Relaxed structures from a DFT study of an O vacancy near the interface of amorphous ZrO2 on amorphous SiO2

They can include metastable forms and reference structures, such as a clean host or a free molecule. Learned potentials proposed many of the starting structures, and made any amorphous part.

A periodic cell (O149Si35Zr40, charge +1, net moment 1 μB), relaxed in r2SCAN:
224
Lattice="11 0 0 0 11 0 0 0 24.5741" pbc="T T T"
O 7.016 3.682 0.1
Zr 8.046 7.37 0.103
Si 7.994 2.374 0.202
Zr 3.278 10.768 0.252
O 0.755 8.69 0.532
O 1.201 3.289 0.558
Zr 4.329 7.585 0.916
O 7.044 1.249 0.959
O 9.306 2.807 1.093
Zr 10.614 4.657 1.171
O 1.589 0.285 1.321
O 6.245 8.012 1.264
Zr 10.78 10.347 1.321
O 8.717 5.81 1.418
O 9.014 8.707 1.451
Zr 7.247 10.08 1.521
O 3.974 0.879 1.895
O 3.368 9.25 1.951
O 9.042 0.136 2.072
Zr 2.245 2.16 2.089
O 0.588 5.968 2.357
O 4.177 3.354 2.519
O 3.419 6.678 2.503
Zr 5.674 1.954 2.729
O 0.215 1.613 3.003
O 7.387 3.019 3.004
O 0.204 9.157 3.026
O 5.825 10.801 2.994
Zr 7.847 5.014 3.106
Zr 9.257 1.922 3.159
O 9.798 4.172 3.258
Zr 1.662 7.696 3.256
O 1.657 3.63 3.432
O 7.526 9.161 3.378
Zr 9.335 8.328 3.507
O 5.917 5.471 3.618
Zr 3.725 10.474 3.56
Zr 3.915 5.038 3.698
O 2.6 1.082 3.994
O 8.307 6.644 4.281
Zr 0.329 5.076 4.402
O 8.196 0.623 4.471
O 10.924 7.196 4.564
O 2.775 8.783 4.551
O 5.421 1.712 4.707
O 2.179 6.033 4.693
Zr 1.109 2.06 5.008
Zr 6.699 10.139 4.954
O 9.959 2.384 5.275
O 4.689 10.235 5.332
O 3.811 3.834 5.4
O 7.54 4.397 5.484
O 6.163 8.194 5.527
O 9.19 9.112 5.471
O 0.26 0.184 5.575
O 4.491 6.249 5.639
Zr 6.556 6.217 5.694
O 1.211 3.91 5.892
O 10.117 5.341 6.105
Zr 9.228 0.412 6.196
Zr 4.156 8.344 6.201
Zr 4.437 2.161 6.383
Zr 9.889 7.385 6.403
Zr 8.968 3.678 6.616
O 2.298 1.506 6.711
Zr 2.753 5.174 6.655
O 7.317 10.668 6.866
O 8.044 6.78 7.122
Zr 1.149 10.465 7.197
O 8.367 1.872 7.302
O 0.443 8.361 7.258
O 2.84 9.517 7.354
O 3.249 6.97 7.624
O 5.889 2.869 7.679
O 4.713 0.655 7.804
O 3.387 3.64 8.046
O 1.179 5.63 7.987
O 5.091 8.796 8.017
O 10.247 10.795 7.973
O 5.837 5.754 8.202
O 0.17 2.959 8.257
Zr 6.734 0.983 8.399
O 8.874 4.259 8.595
Zr 1.945 2.295 8.751
Zr 1.61 7.537 8.798
O 1.942 0.294 8.983
Zr 7.804 6.068 9.056
Zr 3.911 10.302 9.096
Zr 10.89 4.681 9.325
O 9.836 6.596 9.26
Zr 5.119 4.009 9.387
Zr 4.884 7.356 9.396
O 8.407 1.089 9.798
O 3.124 8.466 9.787
O 6.049 10.479 9.758
O 6.92 7.626 9.906
O 0.394 9.008 9.886
Zr 10.118 10.735 9.964
O 3.84 5.745 10.075
O 5.979 2.219 10.217
O 6.907 4.624 10.3
O 1.462 3.637 10.475
O 1.08 6.279 10.507
Zr 8.057 2.935 10.67
O 9.027 9.243 10.852
O 0.065 1.075 10.964
O 9.884 3.813 11.016
Zr 10.418 7.61 11.056
Zr 7.004 9.374 11.148
O 4.038 3.669 11.247
O 5.052 8.369 11.378
O 3.835 10.673 11.378
Zr 2.622 5.149 11.614
Zr 4.317 1.739 11.693
O 8.871 6.601 11.956
Zr 0.274 2.706 12.067
Si 4.128 9.348 12.298
O 7.405 10.89 12.347
O 2.404 1.927 12.515
O 8.067 2.402 12.553
O 0.433 7.549 12.732
O 5.613 1.664 13.133
O 7.207 8.18 13.113
O 2.878 8.726 13.103
Si 7.176 1.213 13.227
O 0.991 4.362 13.239
O 3.462 5.956 13.227
Si 8.332 7.005 13.406
O 5.192 9.761 13.495
O 0.287 1.83 13.869
Si 1.842 1.431 13.987
O 2.017 10.869 14.149
O 7.656 5.815 14.255
Si 0.049 7.513 14.291
O 9.439 7.737 14.348
Si 6.136 8.696 14.278
O 9.627 4.18 14.523
Si 2.274 9.341 14.494
Si 4.311 6.072 14.596
O 5.331 7.353 14.605
Si 0.223 4.565 14.702
O 7.597 0.946 14.758
O 5.048 4.635 14.795
O 0.413 6.133 15.021
O 0.896 8.685 14.994
O 2.741 2.187 15.072
Si 8.345 4.798 15.326
O 7.034 9.423 15.407
O 3.343 9.236 15.698
O 7.199 3.8 15.915
Si 7.7 10.846 15.921
O 3.496 6.309 15.994
O 0.66 3.808 16.058
Si 5.584 3.892 16.142
O 4.939 2.423 16.395
Si 3.393 1.974 16.539
O 9.232 10.818 16.465
O 8.956 5.613 16.579
O 3.133 0.468 17.02
O 0.326 1.354 17.064
O 6.84 0.281 17.21
Si 3.376 9.896 17.175
Si 0.905 2.869 17.347
O 5.05 4.759 17.423
Si 4.258 6.187 17.432
O 2.512 2.864 17.568
O 5.454 7.258 17.644
Si 10.025 0.577 17.668
O 4.814 9.759 17.819
Si 8.942 5.709 18.185
O 2.391 9.084 18.162
Si 6.184 10.352 18.342
O 9.161 1.723 18.455
O 3.183 6.522 18.597
O 0.193 3.368 18.719
O 7.713 6.545 18.715
O 10.273 6.465 18.686
O 7.064 9.041 18.707
O 8.744 4.257 18.845
O 10.38 10.496 18.821
Si 6.495 7.529 18.853
Si 9.692 3.036 19.257
Si 2.615 7.907 19.263
O 5.957 0.226 19.664
O 1.217 7.605 19.941
Si 10.688 7.183 20.067
O 5.871 7.216 20.314
Si 9.861 10.139 20.317
O 9.847 8.528 20.432
O 3.604 8.432 20.454
O 8.385 10.709 20.647
Si 6.98 0.468 20.877
O 9.627 2.857 20.88
O 7.171 2.054 21.012
O 10.5 6.123 21.291
Si 4.68 7.588 21.333
O 10.869 10.856 21.376
Si 8.316 2.833 21.838
O 3.912 6.282 21.908
O 7.764 4.304 22.218
O 6.266 10.937 22.221
O 5.358 8.473 22.537
Si 0.39 0.328 22.82
O 0.964 1.862 22.8
Si 10.681 6.574 22.837
O 1.043 7.508 22.792
O 5.167 4.216 22.897
O 2.562 4.108 22.96
Si 3.841 5.14 23.071
Si 6.102 9.729 23.247
O 1.686 10.283 23.163
O 8.518 2.045 23.261
O 9.433 7.458 23.312
Si 6.657 4.613 23.371
Si 1.945 2.804 23.707
Si 1.573 8.677 23.736
O 6.743 6.149 23.791
O 10.799 5.36 23.913
O 10.394 0.042 24.036
O 7.495 9.363 23.999
O 3.158 8.631 24.083
O 3.075 1.805 24.32
O 3.877 5.913 24.489
O 5.253 10.25 24.551

A periodic cell (O149Si35Zr40), relaxed in r2SCAN:
224
Lattice="11 0 0 0 11 0 0 0 24.5741" pbc="T T T"
O 7.013 3.68 0.078
Zr 8.045 7.36 0.124
Si 7.992 2.375 0.195
Zr 3.284 10.781 0.242
O 0.75 8.716 0.531
O 1.202 3.291 0.551
O 7.042 1.255 0.948
Zr 4.324 7.597 0.908
O 9.303 2.805 1.083
Zr 10.6 4.653 1.183
O 6.243 8.007 1.247
O 1.597 0.303 1.294
Zr 10.785 10.376 1.339
O 9.022 8.713 1.443
O 8.7 5.819 1.457
Zr 7.252 10.087 1.519
O 3.982 0.89 1.882
O 3.381 9.268 1.936
O 9.03 0.141 2.067
Zr 2.248 2.166 2.091
O 0.584 5.964 2.342
O 4.173 3.37 2.512
O 3.427 6.693 2.494
Zr 5.675 1.968 2.728
O 0.201 1.58 2.984
O 7.388 3.032 3.011
O 0.21 9.169 3.02
O 5.844 10.807 2.985
Zr 9.249 1.925 3.167
Zr 7.852 5.036 3.187
O 9.805 4.16 3.258
Zr 1.67 7.704 3.264
O 1.625 3.61 3.422
O 7.521 9.132 3.361
Zr 9.343 8.323 3.499
Zr 3.747 10.48 3.554
Zr 3.937 5.055 3.708
O 5.927 5.478 3.665
O 2.593 1.073 3.975
O 8.367 6.651 4.328
Zr 0.334 5.077 4.396
O 8.193 0.619 4.465
O 2.778 8.798 4.54
O 10.95 7.208 4.551
O 5.388 1.72 4.685
O 2.182 6.032 4.666
Zr 1.112 2.055 5.008
Zr 6.729 10.096 4.961
O 9.964 2.381 5.272
O 4.723 10.208 5.304
O 3.806 3.842 5.377
O 9.189 9.127 5.445
O 7.575 4.412 5.514
O 6.184 8.156 5.55
O 0.26 0.188 5.57
O 4.462 6.262 5.646
Zr 6.532 6.187 5.838
O 1.21 3.909 5.879
O 10.136 5.352 6.101
Zr 9.225 0.415 6.197
Zr 4.165 8.354 6.218
Zr 4.429 2.163 6.384
Zr 9.891 7.389 6.384
Zr 9.014 3.678 6.648
O 2.315 1.506 6.699
Zr 2.75 5.187 6.655
O 7.342 10.653 6.862
O 8.082 6.811 7.15
Zr 1.14 10.458 7.194
O 8.354 1.882 7.29
O 0.437 8.367 7.253
O 2.838 9.525 7.351
O 3.258 6.978 7.638
O 4.753 0.596 7.715
O 5.868 2.854 7.677
O 3.379 3.668 7.993
O 1.176 5.656 7.977
O 5.104 8.801 8.008
O 10.236 10.791 7.965
O 5.878 5.783 8.094
O 0.178 2.996 8.267
Zr 6.721 0.991 8.398
O 8.869 4.253 8.612
Zr 1.994 2.286 8.756
Zr 1.613 7.553 8.801
O 1.901 0.294 8.969
Zr 7.8 6.068 9.077
Zr 3.885 10.369 9.111
Zr 10.913 4.681 9.342
O 9.836 6.583 9.288
Zr 5.065 3.943 9.404
Zr 4.871 7.367 9.374
O 8.424 1.085 9.78
O 3.133 8.485 9.78
O 6.026 10.506 9.783
O 6.903 7.63 9.902
O 0.395 9.01 9.887
Zr 10.1 10.743 9.961
O 3.846 5.726 10.051
O 6.062 2.234 10.209
O 6.879 4.643 10.283
O 1.479 3.646 10.503
O 1.101 6.301 10.506
Zr 8.05 2.949 10.646
O 9.012 9.224 10.812
O 0.039 1.064 10.998
O 9.895 3.835 11.025
Zr 10.42 7.611 11.049
Zr 6.989 9.375 11.143
O 4.082 3.716 11.363
O 5.043 8.354 11.384
O 3.79 10.65 11.39
Zr 4.242 1.74 11.64
Zr 2.647 5.155 11.621
O 8.869 6.593 11.951
Zr 0.26 2.71 12.069
Si 4.114 9.337 12.295
O 7.496 10.845 12.363
O 2.364 1.91 12.525
O 8.095 2.387 12.528
O 0.423 7.537 12.743
O 5.629 1.594 13.024
O 7.199 8.163 13.105
O 2.87 8.723 13.12
Si 7.19 1.193 13.179
O 0.98 4.359 13.264
O 3.446 5.982 13.258
Si 8.325 6.993 13.397
O 5.194 9.755 13.481
O 0.26 1.847 13.893
Si 1.806 1.424 13.995
O 7.645 5.801 14.245
O 1.961 10.86 14.17
Si 0.036 7.498 14.297
Si 6.139 8.696 14.265
O 9.425 7.72 14.352
Si 2.25 9.336 14.5
O 9.617 4.179 14.576
Si 4.307 6.086 14.612
O 5.334 7.361 14.626
O 7.567 0.966 14.74
Si 0.217 4.557 14.719
O 5.042 4.646 14.814
O 0.397 6.127 15.046
O 0.882 8.666 15.01
O 2.725 2.16 15.084
Si 8.328 4.814 15.343
O 7.038 9.43 15.39
O 3.324 9.24 15.703
O 7.193 3.809 15.94
Si 7.685 10.863 15.893
O 3.511 6.323 16.024
O 0.664 3.813 16.083
Si 5.577 3.89 16.151
O 4.938 2.416 16.384
O 9.216 10.835 16.449
Si 3.396 1.963 16.54
O 8.895 5.673 16.592
O 3.17 0.463 17.053
O 0.33 1.344 17.064
O 6.82 0.275 17.192
Si 3.381 9.885 17.181
Si 0.913 2.857 17.355
O 5.033 4.732 17.446
Si 4.288 6.184 17.45
O 2.519 2.85 17.577
O 5.53 7.207 17.64
Si 10.02 0.574 17.654
O 4.823 9.701 17.813
Si 8.951 5.72 18.197
O 2.388 9.094 18.18
Si 6.186 10.331 18.321
O 9.159 1.717 18.447
O 3.236 6.552 18.623
O 0.207 3.341 18.735
O 10.304 6.45 18.683
O 7.09 9.036 18.69
O 8.762 4.247 18.812
O 7.763 6.55 18.828
O 10.374 10.491 18.806
Si 6.527 7.524 18.871
Si 9.695 3.026 19.251
Si 2.628 7.921 19.282
O 5.953 0.202 19.647
O 1.236 7.581 19.951
Si 10.702 7.173 20.07
O 5.86 7.246 20.317
Si 9.864 10.137 20.308
O 9.867 8.526 20.42
O 3.598 8.462 20.481
O 8.381 10.692 20.632
Si 6.975 0.448 20.861
O 9.614 2.853 20.87
O 7.165 2.035 20.996
O 10.498 6.123 21.297
Si 4.673 7.602 21.345
O 10.857 10.867 21.369
Si 8.301 2.823 21.827
O 3.903 6.287 21.896
O 7.743 4.294 22.19
O 6.262 10.917 22.204
O 5.358 8.463 22.557
Si 0.382 0.334 22.818
O 0.956 1.869 22.791
Si 10.665 6.579 22.846
O 1.028 7.513 22.802
O 2.553 4.116 22.949
O 5.157 4.224 22.885
Si 3.832 5.147 23.064
O 1.678 10.289 23.144
O 8.51 2.042 23.249
O 9.415 7.464 23.307
Si 6.109 9.725 23.252
Si 6.651 4.614 23.357
Si 1.942 2.808 23.701
Si 1.563 8.691 23.735
O 6.753 6.148 23.774
O 10.773 5.363 23.919
O 10.391 0.051 24.037
O 7.501 9.364 23.998
O 3.15 8.642 24.072
O 3.085 1.81 24.286
O 3.87 5.923 24.477
O 5.258 10.258 24.546

A periodic cell (O149Si35Zr40, charge +2), relaxed in r2SCAN:
224
Lattice="11 0 0 0 11 0 0 0 24.5741" pbc="T T T"
O 7.015 3.678 0.133
Zr 8.048 7.369 0.08
Si 7.99 2.364 0.217
Zr 3.279 10.75 0.267
O 0.757 8.666 0.531
O 1.206 3.283 0.567
Zr 4.334 7.56 0.927
O 7.045 1.237 0.982
O 9.304 2.802 1.108
Zr 10.627 4.652 1.162
O 6.245 8.006 1.278
Zr 10.782 10.322 1.311
O 1.591 0.263 1.351
O 8.733 5.796 1.386
O 9.009 8.694 1.45
Zr 7.24 10.06 1.522
O 3.976 0.854 1.914
O 3.351 9.217 1.979
O 9.053 0.119 2.08
Zr 2.255 2.15 2.088
O 0.588 5.968 2.37
O 4.186 3.324 2.539
O 3.42 6.645 2.52
Zr 5.676 1.928 2.753
O 0.228 1.633 3.012
O 7.388 2.994 3.024
Zr 7.845 4.989 3.044
O 0.201 9.136 3.027
O 5.813 10.775 3.019
Zr 9.258 1.905 3.153
O 9.792 4.169 3.263
Zr 1.663 7.687 3.251
O 1.691 3.641 3.439
O 7.529 9.156 3.384
Zr 9.33 8.312 3.497
O 5.912 5.427 3.608
Zr 3.716 10.453 3.577
Zr 3.893 5.007 3.708
O 2.616 1.078 4.023
O 8.281 6.615 4.236
Zr 0.318 5.077 4.403
O 8.19 0.606 4.479
O 10.911 7.189 4.575
O 2.768 8.76 4.576
O 5.424 1.683 4.745
O 2.173 6.023 4.725
Zr 1.1 2.055 4.994
Zr 6.687 10.121 4.96
O 9.955 2.353 5.273
O 3.793 3.799 5.443
O 4.666 10.216 5.369
O 7.525 4.365 5.514
O 6.14 8.175 5.506
O 9.172 9.1 5.473
O 0.27 0.148 5.558
O 4.494 6.21 5.636
Zr 6.566 6.192 5.625
O 1.189 3.898 5.894
O 10.097 5.334 6.104
Zr 9.241 0.381 6.175
Zr 4.147 8.29 6.191
Zr 4.399 2.113 6.389
Zr 9.888 7.388 6.408
Zr 8.975 3.656 6.606
O 2.242 1.48 6.735
Zr 2.73 5.14 6.664
O 7.328 10.639 6.875
O 8.023 6.768 7.106
Zr 1.212 10.54 7.199
O 8.369 1.848 7.295
O 0.405 8.404 7.26
O 2.796 9.413 7.414
O 5.858 2.845 7.698
O 3.275 6.909 7.659
O 4.71 0.64 7.844
O 1.132 5.682 7.96
O 5.092 8.744 8.011
O 10.334 10.885 7.989
O 3.314 3.588 8.125
O 0.137 3.003 8.21
O 5.817 5.728 8.244
Zr 6.755 0.955 8.378
O 8.863 4.26 8.6
Zr 1.622 7.597 8.741
Zr 1.808 2.332 8.853
O 2.125 0.339 9.023
Zr 7.782 6.056 9.025
Zr 3.981 10.219 9.078
Zr 10.855 4.76 9.307
O 9.806 6.631 9.271
Zr 5.123 3.979 9.372
Zr 4.896 7.321 9.43
O 6.114 10.421 9.687
O 8.425 1.097 9.796
O 3.143 8.436 9.823
O 6.932 7.605 9.927
O 0.414 9.065 9.883
Zr 10.174 10.79 9.959
O 3.897 5.712 10.151
O 5.912 2.149 10.256
O 6.896 4.579 10.307
O 1.393 3.703 10.461
O 1.086 6.314 10.484
O 0.21 1.245 10.727
Zr 8.084 2.94 10.653
O 9.076 9.33 10.917
O 9.857 3.862 11.011
O 3.898 3.495 11.054
Zr 10.432 7.654 11.06
Zr 7.045 9.381 11.133
O 5.084 8.422 11.382
O 3.935 10.748 11.364
Zr 2.587 5.159 11.581
Zr 4.454 1.745 11.84
O 8.885 6.672 11.975
Zr 0.227 2.74 12.077
Si 4.16 9.397 12.301
O 7.191 10.982 12.286
O 2.45 1.932 12.512
O 8.211 2.353 12.534
O 0.45 7.566 12.726
O 7.221 8.247 13.132
O 2.892 8.762 13.066
O 0.98 4.348 13.226
O 3.452 5.932 13.185
Si 7.224 1.268 13.254
O 5.715 1.92 13.281
Si 8.347 7.066 13.43
O 5.168 9.807 13.542
O 0.278 1.766 13.804
Si 1.852 1.432 13.963
O 2.063 10.879 14.144
O 7.675 5.87 14.275
Si 0.068 7.535 14.29
Si 6.119 8.719 14.293
O 9.465 7.792 14.362
O 9.618 4.189 14.467
O 5.312 7.359 14.547
Si 2.313 9.349 14.488
Si 4.298 6.075 14.561
O 7.688 0.889 14.737
Si 0.207 4.575 14.695
O 5.04 4.642 14.753
O 0.417 6.141 14.997
O 0.936 8.692 14.986
O 2.706 2.221 15.062
Si 8.348 4.799 15.307
O 7.016 9.413 15.442
O 3.378 9.238 15.693
O 7.186 3.802 15.865
O 3.472 6.314 15.947
Si 7.717 10.825 15.943
O 0.628 3.799 16.037
Si 5.571 3.905 16.109
O 4.91 2.445 16.377
Si 3.364 1.993 16.529
O 9.236 10.787 16.507
O 9.009 5.54 16.575
O 3.096 0.48 16.98
O 0.306 1.363 17.072
O 6.836 0.308 17.2
Si 3.37 9.914 17.17
Si 0.878 2.88 17.346
O 5.053 4.798 17.376
Si 4.223 6.205 17.397
O 2.486 2.882 17.561
O 5.375 7.319 17.624
Si 10.022 0.576 17.698
O 4.794 9.828 17.846
O 2.386 9.081 18.139
Si 8.914 5.697 18.176
Si 6.183 10.387 18.345
O 9.151 1.725 18.475
O 3.135 6.505 18.557
O 7.642 6.538 18.575
O 0.161 3.397 18.706
O 10.218 6.481 18.695
O 7.048 9.057 18.685
Si 6.46 7.549 18.807
O 10.388 10.502 18.85
O 8.707 4.267 18.885
Si 2.595 7.897 19.238
Si 9.672 3.048 19.271
O 5.979 0.255 19.672
O 1.194 7.614 19.917
Si 10.669 7.187 20.068
O 5.878 7.215 20.284
Si 9.861 10.137 20.34
O 3.596 8.401 20.429
O 9.83 8.526 20.454
O 8.39 10.717 20.675
Si 6.987 0.482 20.895
O 9.633 2.863 20.896
O 7.176 2.068 21.037
O 10.509 6.115 21.288
Si 4.685 7.577 21.308
O 10.882 10.842 21.393
Si 8.326 2.839 21.859
O 3.936 6.268 21.904
O 6.262 10.947 22.234
O 7.782 4.309 22.256
O 5.356 8.475 22.512
Si 0.405 0.32 22.828
O 0.98 1.852 22.809
Si 10.702 6.561 22.83
O 1.062 7.499 22.785
O 5.175 4.198 22.913
O 2.574 4.096 22.966
Si 3.852 5.13 23.069
Si 6.094 9.724 23.239
O 1.698 10.274 23.183
O 8.518 2.04 23.281
O 9.452 7.44 23.315
Si 6.658 4.604 23.395
Si 1.955 2.797 23.716
Si 1.585 8.661 23.739
O 6.726 6.144 23.815
O 10.829 5.351 23.911
O 10.403 0.04 24.043
O 7.487 9.352 23.996
O 3.167 8.617 24.101
O 3.073 1.797 24.356
O 3.877 5.903 24.491
O 5.253 10.235 24.559

A periodic cell (O149Si35Zr40, charge -1, net moment 1 μB), relaxed in r2SCAN:
224
Lattice="11 0 0 0 11 0 0 0 24.5741" pbc="T T T"
O 7.009 3.668 0.057
Zr 8.046 7.353 0.133
Si 7.987 2.363 0.186
Zr 3.283 10.777 0.249
O 1.212 3.282 0.545
O 0.737 8.713 0.507
O 7.039 1.242 0.935
Zr 4.311 7.593 0.922
O 9.299 2.785 1.067
Zr 10.587 4.641 1.175
O 6.235 8.004 1.235
O 1.583 0.307 1.285
Zr 10.783 10.359 1.326
O 8.692 5.796 1.427
O 9.012 8.707 1.443
Zr 7.252 10.082 1.524
O 3.973 0.895 1.878
O 3.416 9.284 1.91
O 9.04 0.138 2.067
Zr 2.255 2.175 2.1
O 0.557 5.973 2.297
O 4.191 3.366 2.502
O 3.408 6.688 2.497
Zr 5.677 1.961 2.726
O 0.213 1.64 2.983
O 7.385 3.03 2.983
O 0.207 9.187 3.023
O 5.833 10.81 2.979
Zr 9.251 1.935 3.168
Zr 7.866 5.032 3.18
O 9.797 4.146 3.252
Zr 1.636 7.658 3.293
O 1.693 3.658 3.416
O 7.51 9.143 3.362
Zr 9.351 8.367 3.529
O 5.927 5.485 3.629
Zr 3.723 10.477 3.561
Zr 3.94 5.046 3.71
O 2.589 1.084 3.976
O 8.335 6.666 4.338
Zr 0.371 5.094 4.358
O 8.188 0.627 4.458
O 10.922 7.214 4.548
O 2.789 8.813 4.535
O 5.411 1.723 4.691
O 2.227 6.045 4.714
Zr 1.094 2.093 4.999
Zr 6.715 10.131 4.953
O 9.935 2.365 5.285
O 4.71 10.234 5.312
O 3.831 3.85 5.38
O 7.554 4.404 5.487
O 6.186 8.195 5.545
O 9.172 9.149 5.477
O 0.258 0.201 5.564
O 4.509 6.275 5.655
Zr 6.56 6.222 5.773
O 1.241 3.894 5.91
O 10.129 5.326 6.094
Zr 9.222 0.419 6.199
Zr 4.168 8.363 6.208
Zr 4.435 2.17 6.38
Zr 9.892 7.373 6.374
Zr 8.991 3.688 6.627
Zr 2.741 5.196 6.643
O 2.327 1.507 6.7
O 7.319 10.674 6.862
O 8.073 6.778 7.151
O 0.438 8.363 7.248
Zr 1.139 10.463 7.177
O 8.361 1.882 7.309
O 2.838 9.531 7.356
O 3.255 6.988 7.634
O 4.746 0.612 7.73
O 5.883 2.86 7.68
O 3.403 3.672 8.003
O 1.175 5.654 8.001
O 5.104 8.809 8.009
O 10.238 10.787 7.962
O 5.858 5.772 8.163
O 0.179 2.97 8.312
Zr 6.722 0.995 8.395
O 8.872 4.249 8.613
Zr 2.016 2.288 8.727
Zr 1.617 7.557 8.796
O 1.873 0.293 8.969
Zr 7.796 6.056 9.082
Zr 3.869 10.38 9.114
Zr 10.912 4.676 9.342
O 9.828 6.578 9.309
Zr 5.083 3.963 9.397
Zr 4.876 7.377 9.369
O 8.423 1.068 9.793
O 3.133 8.491 9.787
O 6.019 10.51 9.791
O 6.91 7.636 9.906
O 0.398 9.005 9.896
Zr 10.117 10.741 9.958
O 3.84 5.745 10.065
O 6.062 2.24 10.212
O 6.899 4.636 10.309
O 1.482 3.653 10.521
O 1.101 6.307 10.517
Zr 8.059 2.938 10.646
O 9.021 9.231 10.816
O 0.019 1.045 11.05
O 9.896 3.832 11.039
Zr 10.421 7.608 11.048
Zr 6.995 9.38 11.127
O 4.081 3.718 11.35
O 5.048 8.362 11.397
O 3.783 10.654 11.401
Zr 4.245 1.745 11.624
Zr 2.647 5.164 11.608
O 8.868 6.596 11.961
Zr 0.271 2.715 12.068
Si 4.111 9.341 12.3
O 7.478 10.832 12.385
O 2.372 1.915 12.533
O 8.087 2.381 12.533
O 0.415 7.528 12.755
O 5.618 1.592 13.028
O 7.192 8.165 13.108
O 2.859 8.725 13.118
Si 7.178 1.192 13.182
O 0.966 4.364 13.285
O 3.443 5.979 13.267
Si 8.319 6.997 13.4
O 5.171 9.755 13.508
O 0.268 1.857 13.906
Si 1.811 1.429 13.998
O 7.64 5.8 14.245
O 1.963 10.864 14.186
Si 0.025 7.497 14.305
Si 6.133 8.696 14.265
O 9.414 7.722 14.364
Si 2.241 9.335 14.497
O 9.611 4.178 14.616
Si 4.306 6.085 14.614
O 5.336 7.357 14.636
O 7.555 0.972 14.748
Si 0.212 4.56 14.736
O 5.04 4.645 14.824
O 0.871 8.671 15.013
O 2.731 2.159 15.094
O 0.381 6.132 15.07
Si 8.318 4.826 15.355
O 7.037 9.428 15.391
O 3.311 9.227 15.705
Si 7.684 10.861 15.889
O 7.189 3.816 15.956
O 3.515 6.322 16.033
O 0.672 3.82 16.101
Si 5.574 3.887 16.159
O 4.947 2.409 16.39
O 9.219 10.833 16.439
Si 3.405 1.956 16.543
O 8.857 5.71 16.601
O 3.191 0.455 17.059
O 0.339 1.339 17.058
O 6.827 0.264 17.198
Si 3.386 9.875 17.178
Si 0.922 2.85 17.359
O 5.02 4.718 17.457
Si 4.297 6.18 17.453
Si 10.026 0.569 17.644
O 2.528 2.837 17.587
O 5.56 7.178 17.635
O 4.834 9.671 17.796
Si 8.95 5.723 18.204
O 2.392 9.102 18.189
Si 6.19 10.31 18.316
O 9.166 1.711 18.437
O 3.253 6.565 18.627
O 0.22 3.323 18.746
O 10.306 6.454 18.675
O 7.099 9.018 18.685
O 8.779 4.237 18.788
O 10.382 10.484 18.793
O 7.771 6.532 18.884
Si 6.534 7.509 18.882
Si 9.702 3.017 19.247
Si 2.632 7.926 19.288
O 5.947 0.177 19.642
O 1.237 7.573 19.942
Si 10.702 7.172 20.068
O 5.841 7.248 20.314
Si 9.871 10.138 20.297
O 9.873 8.528 20.412
O 3.59 8.471 20.492
O 8.385 10.691 20.606
Si 6.976 0.439 20.849
O 9.609 2.848 20.863
O 7.164 2.028 20.97
O 10.491 6.12 21.287
Si 4.664 7.605 21.355
O 10.861 10.875 21.353
Si 8.292 2.815 21.817
O 3.893 6.289 21.895
O 7.735 4.286 22.17
O 6.276 10.911 22.194
O 5.361 8.467 22.551
Si 0.385 0.33 22.812
O 0.957 1.866 22.782
Si 10.665 6.566 22.844
O 1.024 7.51 22.783
O 2.554 4.109 22.939
O 5.156 4.226 22.868
Si 3.828 5.143 23.064
O 1.677 10.281 23.127
O 8.497 2.029 23.233
Si 6.65 4.612 23.346
O 9.415 7.449 23.308
Si 6.114 9.726 23.252
Si 1.946 2.799 23.698
Si 1.563 8.685 23.721
O 6.756 6.145 23.757
O 10.787 5.338 23.89
O 10.384 0.044 24.018
O 7.504 9.36 23.993
O 3.147 8.629 24.063
O 3.095 1.798 24.26
O 3.87 5.915 24.476
O 5.257 10.271 24.527
